Relaxed structures from a DFT study of amorphous Cu65Al35; melt-quenched

They can include metastable forms, forms that only their symmetry keeps from distorting, and reference structures, such as a clean host or a free molecule. Many lattices were held, and may come from another functional. Learned potentials proposed many of the starting structures, and made any amorphous part.

A cell of the glass (49 Al and 91 Cu atoms), relaxed in PBEsol with its volume free:
140
Lattice="12.1281 0 0 0 12.1281 0 0 0 12.1281" pbc="T T T"
Cu 11.275 1.639 0.015
Al 3.676 10.447 0.335
Cu 6.831 5.012 0.413
Al 7.435 7.851 0.415
Cu 10.084 7.852 0.437
Cu 11.357 5.593 0.524
Cu 2.756 8.112 0.461
Al 6.468 10.418 0.473
Al 4.641 6.144 0.584
Cu 8.839 3.419 0.688
Al 1.902 5.803 0.682
Al 2.421 1.199 0.777
Al 8.965 0.78 0.892
Cu 1.226 10.315 0.87
Cu 11.015 11.466 0.914
Cu 4.984 0.501 0.959
Al 5.087 3.303 0.96
Al 0.575 3.43 1.118
Cu 0.53 7.836 1.353
Cu 4.978 8.408 1.388
Cu 8.872 5.892 1.567
Cu 8.917 10.332 1.713
Cu 6.584 1.882 2.291
Cu 2.637 4.138 2.374
Cu 11.144 9.425 2.411
Cu 11.249 1.901 2.46
Cu 6.603 6.698 2.496
Cu 4.981 10.606 2.54
Cu 2.914 11.765 2.536
Cu 6.901 9.227 2.621
Cu 3.981 2.033 2.682
Al 7.397 4.244 2.708
Al 10.392 4.261 2.66
Cu 0.64 5.599 2.674
Cu 3.191 6.742 2.673
Cu 10.844 6.88 2.67
Al 7.259 11.75 2.714
Al 8.92 8.092 2.759
Al 2.405 9.26 2.794
Al 0.423 11.588 2.785
Cu 4.941 4.859 2.856
Cu 1.575 1.801 3.032
Cu 8.879 2.189 3.03
Cu 10 12.008 3.101
Cu 8.823 5.928 4.033
Al 5.073 8.145 3.994
Cu 0.479 3.669 4.06
Al 5.038 0.433 4.173
Cu 0.366 8.034 4.208
Cu 5.722 2.984 4.322
Al 8.751 10.279 4.47
Cu 11.931 0.91 4.618
Al 3.253 3.338 4.64
Cu 7.467 1.025 4.684
Cu 7.414 8.04 4.748
Cu 3.806 10.43 4.693
Cu 11.246 10.47 4.668
Al 2.196 0.208 4.833
Cu 6.502 5.535 4.79
Al 1.75 5.844 4.824
Al 11.155 5.854 4.802
Cu 2.846 8.004 4.835
Cu 6.332 10.38 4.756
Cu 10.427 2.815 4.858
Cu 4.136 5.908 4.924
Cu 8.038 3.672 5.01
Cu 9.98 8.104 5.064
Cu 1.522 9.955 5.388
Cu 9.792 0.321 5.481
Cu 1.335 2.204 5.924
Al 8.351 6.525 6.362
Al 5.974 1.811 6.52
Cu 5.012 4.249 6.46
Al 0.122 4.262 6.472
Cu 5.793 7.183 6.487
Cu 5.188 11.441 6.547
Al 8.676 2.024 6.628
Cu 9.771 4.447 6.605
Al 11.677 9.049 6.599
Cu 0.204 11.643 6.632
Cu 2.544 4.406 6.801
Cu 1.412 7.639 6.756
Al 3.734 9.135 6.818
Cu 9.719 10.486 6.775
Cu 7.595 11.836 6.829
Al 7.173 9.317 6.954
Al 11.27 1.759 7.134
Cu 2.888 11.669 7.063
Al 3.308 2.13 7.233
Cu 11.222 6.494 7.22
Cu 3.531 6.579 7.245
Al 7.291 4.179 7.445
Cu 9.581 8.236 7.691
Cu 1.427 10.031 8.115
Cu 1.128 2.932 8.374
Cu 9.393 0.448 8.453
Al 1.268 5.945 8.541
Cu 7.427 7.363 8.563
Cu 5.182 8.227 8.647
Al 1.33 0.41 8.72
Al 4.665 0.531 8.663
Cu 5.26 3.05 8.654
Cu 9.349 3.073 8.73
Cu 11.374 4.397 8.718
Al 5.329 5.688 8.653
Cu 6.249 10.82 8.704
Al 9.194 5.634 8.753
Al 11.23 10.762 8.831
Cu 8.67 10.206 8.95
Al 7.242 1.722 9.048
Cu 2.615 8.06 9.038
Cu 12.011 8.254 8.965
Al 3.849 10.19 9.343
Al 3.081 4.028 9.366
Cu 11.316 1.639 9.609
Cu 7.408 4.079 10.121
Al 9.421 8.1 10.091
Cu 11.072 6.277 10.261
Cu 6.851 9.108 10.383
Cu 3.209 6.199 10.573
Cu 1.76 9.787 10.644
Al 7.711 11.792 10.592
Cu 2.875 0.005 10.711
Al 1.32 2.175 10.741
Cu 0.904 4.732 10.724
Cu 6.381 6.584 10.674
Cu 9.004 1.898 10.816
Cu 5.046 4.434 10.842
Cu 5.278 11.683 10.843
Cu 10.17 11.822 10.762
Al 4.43 1.981 10.875
Al 10.701 3.733 11.003
Al 0.985 7.424 10.989
Cu 4.57 8.356 11.023
Cu 0.48 11.912 11.094
Al 8.88 5.729 11.376
Al 11.455 9.62 11.495
Cu 8.889 9.879 11.557
Cu 6.797 1.865 11.831
Cu 2.88 3.712 11.932

A cell of the glass (49 Al and 91 Cu atoms), relaxed in PBEsol with its volume free:
140
Lattice="12.1167 0 0 0 12.1167 0 0 0 12.1167" pbc="T T T"
Cu 4.422 10.607 0.025
Cu 5.123 0.81 0.085
Al 7.711 7.919 0.062
Cu 8.966 10.122 0.147
Cu 11.399 2.471 0.195
Cu 5.393 3.366 0.313
Cu 1.187 4.471 0.325
Al 5.73 5.772 0.314
Cu 5.049 8.151 0.456
Cu 0.565 8.693 0.559
Al 10.759 4.804 0.93
Al 2.927 0.199 1.149
Cu 8.502 5.94 1.093
Al 10.357 7.602 1.176
Al 6.567 10.067 1.207
Al 7.63 3.717 1.25
Al 2.909 9.119 1.415
Al 3.303 4.367 1.609
Al 6.945 0.958 1.74
Cu 0.997 10.866 1.739
Cu 1.651 2.388 1.917
Cu 10.892 9.781 1.91
Cu 9.265 1.974 2.019
Al 1.255 6.679 1.95
Al 11.825 0.745 2.112
Cu 4.008 6.776 2.195
Cu 6.633 7.291 2.201
Cu 4.505 2.15 2.275
Cu 4.863 11.579 2.33
Al 9.281 11.583 2.295
Cu 8.587 9.131 2.395
Cu 11.368 3.079 2.498
Cu 5.529 4.726 2.695
Cu 9.293 4.425 2.971
Cu 5.018 9.085 2.993
Cu 1.02 4.582 3.066
Cu 0.886 8.835 3.083
Cu 11.129 6.18 3.157
Cu 7.181 2.861 3.399
Cu 8.762 6.928 3.389
Cu 6.975 10.96 3.413
Cu 2.727 10.571 3.499
Cu 11.542 10.952 3.841
Al 3.083 0.821 3.868
Cu 2.888 3.18 3.973
Cu 8.213 0.801 4.127
Cu 5.792 0.957 4.072
Cu 10.591 1.255 4.116
Al 3.075 5.52 4.231
Al 10.731 8.485 4.165
Cu 0.724 2.169 4.255
Al 5.409 6.797 4.271
Al 3.079 8.241 4.329
Al 7.275 8.778 4.43
Al 7.419 4.982 4.466
Al 11.153 4.189 4.608
Cu 5.176 3.313 4.727
Cu 0.89 6.843 4.685
Cu 9.104 10.594 4.682
Al 4.864 10.829 4.822
Cu 9.075 3.043 5.087
Cu 9.564 5.939 5.423
Al 1.048 9.627 5.37
Cu 1.174 4.425 5.602
Al 0.179 0.226 5.665
Cu 2.794 11.679 5.947
Cu 5.207 8.597 5.966
Cu 7.088 11.578 6.028
Cu 4.61 1.265 6.1
Al 6.992 2.23 6.132
Cu 7.243 6.889 6.08
Cu 9.203 8.51 6.075
Al 9.446 0.573 6.184
Cu 11.013 10.235 6.28
Al 2.071 2.053 6.359
Cu 11.476 2.451 6.402
Cu 3.396 4.073 6.353
Al 5.553 5.069 6.44
Cu 3.571 6.771 6.357
Cu 11.299 7.363 6.539
Cu 3.071 9.338 6.811
Cu 7.899 4.67 7.068
Al 10.888 4.837 7.234
Al 1.276 6.282 7.311
Al 7.178 9.082 7.251
Cu 5.013 10.936 7.271
Cu 1.046 11.035 7.44
Cu 9.184 2.661 7.488
Cu 9.013 10.699 7.588
Cu 5.153 3.047 7.805
Cu 0.838 8.682 7.803
Al 9.086 6.841 7.923
Cu 10.96 0.185 8.025
Cu 1.024 3.845 8.011
Cu 5.636 6.944 7.968
Cu 6.246 0.843 8.139
Al 3.615 0.672 8.184
Cu 10.617 8.951 8.438
Al 3.564 5.247 8.488
Cu 1.094 1.158 8.566
Cu 2.948 7.619 8.685
Al 4.98 9.053 8.822
Al 11.132 2.658 8.858
Cu 7.031 10.795 8.907
Cu 2.991 2.87 9.036
Al 8.671 0.789 9.105
Cu 7.374 2.888 9.099
Cu 11.494 6.635 9.099
Al 2.683 10.398 9.114
Cu 9.248 4.622 9.166
Al 6.05 4.861 9.335
Al 0.061 10.756 9.578
Al 8.531 8.96 9.765
Cu 7.343 6.859 9.897
Cu 4.915 11.444 9.876
Cu 1.531 5.426 9.96
Cu 9.765 10.975 10.057
Al 5.098 2.148 10.168
Al 1.087 8.217 10.246
Cu 4.825 6.838 10.295
Cu 11.242 0.856 10.419
Cu 2.888 0.54 10.53
Al 1.133 2.736 10.579
Cu 11.378 4.488 10.572
Cu 3.456 8.832 10.843
Cu 3.751 4.518 10.889
Al 9.625 6.369 10.878
Cu 6.268 9.368 10.853
Al 9.431 2.894 10.99
Cu 10.818 8.753 10.966
Cu 7.644 4.619 11.14
Al 7.137 11.705 11.173
Cu 7.259 2.019 11.519
Cu 1.809 10.557 11.498
Cu 12.093 6.554 11.696
Al 2.849 6.631 11.883
Cu 9.299 0.577 12.041
Cu 0.971 0.753 12.089
Cu 3.115 2.461 12.057
Al 11.344 11.089 12.066

A cell of the glass (49 Al and 91 Cu atoms), relaxed in PBEsol with its volume free:
140
Lattice="12.1303 0 0 0 12.1303 0 0 0 12.1303" pbc="T T T"
Cu 2.077 4.123 0.135
Cu 11.975 2.988 0.251
Al 1.976 7.197 0.252
Al 9.75 11.117 0.442
Cu 0.005 0.142 0.522
Cu 8.94 6.772 0.526
Cu 4.086 5.623 0.557
Cu 5.055 2.046 0.777
Cu 6.276 4.276 0.761
Cu 6.362 6.772 0.804
Cu 5.6 9.43 0.791
Cu 3.144 9.726 0.8
Cu 7.23 11.541 0.844
Cu 7.994 9.057 0.894
Al 4.591 11.814 0.911
Cu 2.407 1.716 1
Al 7.53 1.856 0.963
Al 9.053 4.353 0.974
Al 0.53 9.77 1.044
Cu 10.036 1.593 1.126
Al 12.055 5.408 1.098
Al 10.314 8.503 1.603
Cu 3.976 7.704 1.691
Al 3.614 3.698 2.122
Cu 0.296 7.499 2.27
Al 0.283 1.571 2.43
Cu 2.361 6.038 2.424
Cu 1.782 11.583 2.358
Cu 1.252 3.72 2.453
Cu 10.931 3.657 2.456
Cu 11.045 11.621 2.54
Cu 8.621 0.211 2.733
Cu 7.561 5.434 2.711
Cu 10.079 6.023 2.65
Cu 6.204 0.367 2.879
Cu 3.951 1.111 2.884
Cu 8.525 2.974 2.877
Al 6.067 3.051 2.918
Cu 5.054 5.545 2.86
Cu 5.995 7.914 2.868
Cu 2.151 9.03 2.916
Al 7.043 10.137 2.887
Cu 8.382 7.766 2.97
Al 4.243 10.226 3.064
Cu 9.446 9.952 3.335
Cu 11.942 9.536 3.548
Cu 10.398 1.683 3.761
Cu 0.076 5.524 3.761
Cu 3.911 7.375 4.222
Al 2.341 2.25 4.272
Cu 2.333 4.76 4.469
Al 9.902 4.152 4.619
Al 1.449 7.53 4.635
Al 10.774 7.479 4.602
Al 0.276 11.825 4.584
Cu 2.747 11.935 4.653
Cu 7.3 4.106 4.819
Cu 5.524 1.617 4.864
Al 8.085 1.582 4.923
Cu 0.134 3.218 4.871
Cu 8.679 6.311 4.918
Al 6.245 6.557 4.916
Cu 5.77 9.192 4.879
Cu 9.835 11.759 4.874
Al 4.601 4.018 4.986
Cu 7.371 11.365 5.007
Cu 3.207 9.502 5.236
Al 8.198 8.936 5.259
Al 4.89 11.313 5.602
Cu 10.595 9.65 5.667
Cu 0.891 9.711 5.867
Al 10.805 1.494 6.122
Al 0.617 5.543 6.176
Cu 1.232 1.299 6.336
Al 3.383 5.916 6.369
Al 3.818 1.456 6.522
Cu 10.336 5.491 6.624
Cu 2.23 3.518 6.707
Al 6.38 3.034 6.799
Cu 9.027 3.037 6.758
Al 4.714 8.4 6.907
Cu 6.418 0.58 6.966
Cu 7.955 5.199 6.95
Cu 5.6 5.449 7.038
Cu 9.51 7.774 6.968
Cu 11.685 11.55 6.953
Cu 11.936 7.733 7.11
Cu 2.248 7.962 7.064
Cu 6.616 10.114 7.058
Cu 2.549 11.272 7.058
Cu 7.041 7.566 7.198
Al 8.956 11.637 7.187
Al 11.722 3.489 7.497
Cu 10.577 9.782 8.073
Cu 1.9 5.463 8.246
Al 0.863 9.835 8.437
Cu 4.091 4.133 8.518
Al 4.683 11.407 8.527
Al 0.407 0.952 8.646
Cu 10.1 1.527 8.575
Cu 2.804 1.672 8.606
Cu 7.722 2.054 8.7
Cu 11.525 5.681 8.693
Cu 4.198 6.853 8.691
Al 8.294 9.164 8.756
Cu 9.399 4.066 8.918
Al 8.772 6.418 8.881
Cu 3.317 9.321 8.883
Al 5.299 1.892 9.048
Al 6.709 4.433 9.021
Cu 7.193 11.595 8.963
Cu 5.783 8.984 9.218
Al 1.664 7.439 9.492
Al 11.051 7.964 9.519
Cu 2.296 11.56 9.509
Al 1.87 3.591 9.743
Cu 9.606 11.196 9.749
Cu 11.566 3.285 9.945
Cu 3.078 5.649 10.493
Cu 5.542 5.833 10.671
Al 8.288 0.75 10.808
Cu 0.627 5.538 10.812
Cu 11.712 10.467 10.809
Al 10.917 1.022 10.859
Cu 3.68 1.142 10.905
Cu 1.243 1.536 10.856
Cu 6.748 2.812 10.939
Al 10.35 5.41 10.932
Al 7.326 7.617 10.863
Cu 1.77 9.357 10.907
Cu 4.328 10.52 10.875
Cu 5.931 0.36 11.005
Cu 7.893 5.164 11.035
Al 7.13 10.257 10.99
Cu 9.308 2.943 11.113
Al 4.323 7.982 11.134
Al 4.345 3.611 11.153
Cu 9.585 8.975 11.176
Cu 11.712 7.66 11.855
Al 2.118 11.613 11.893
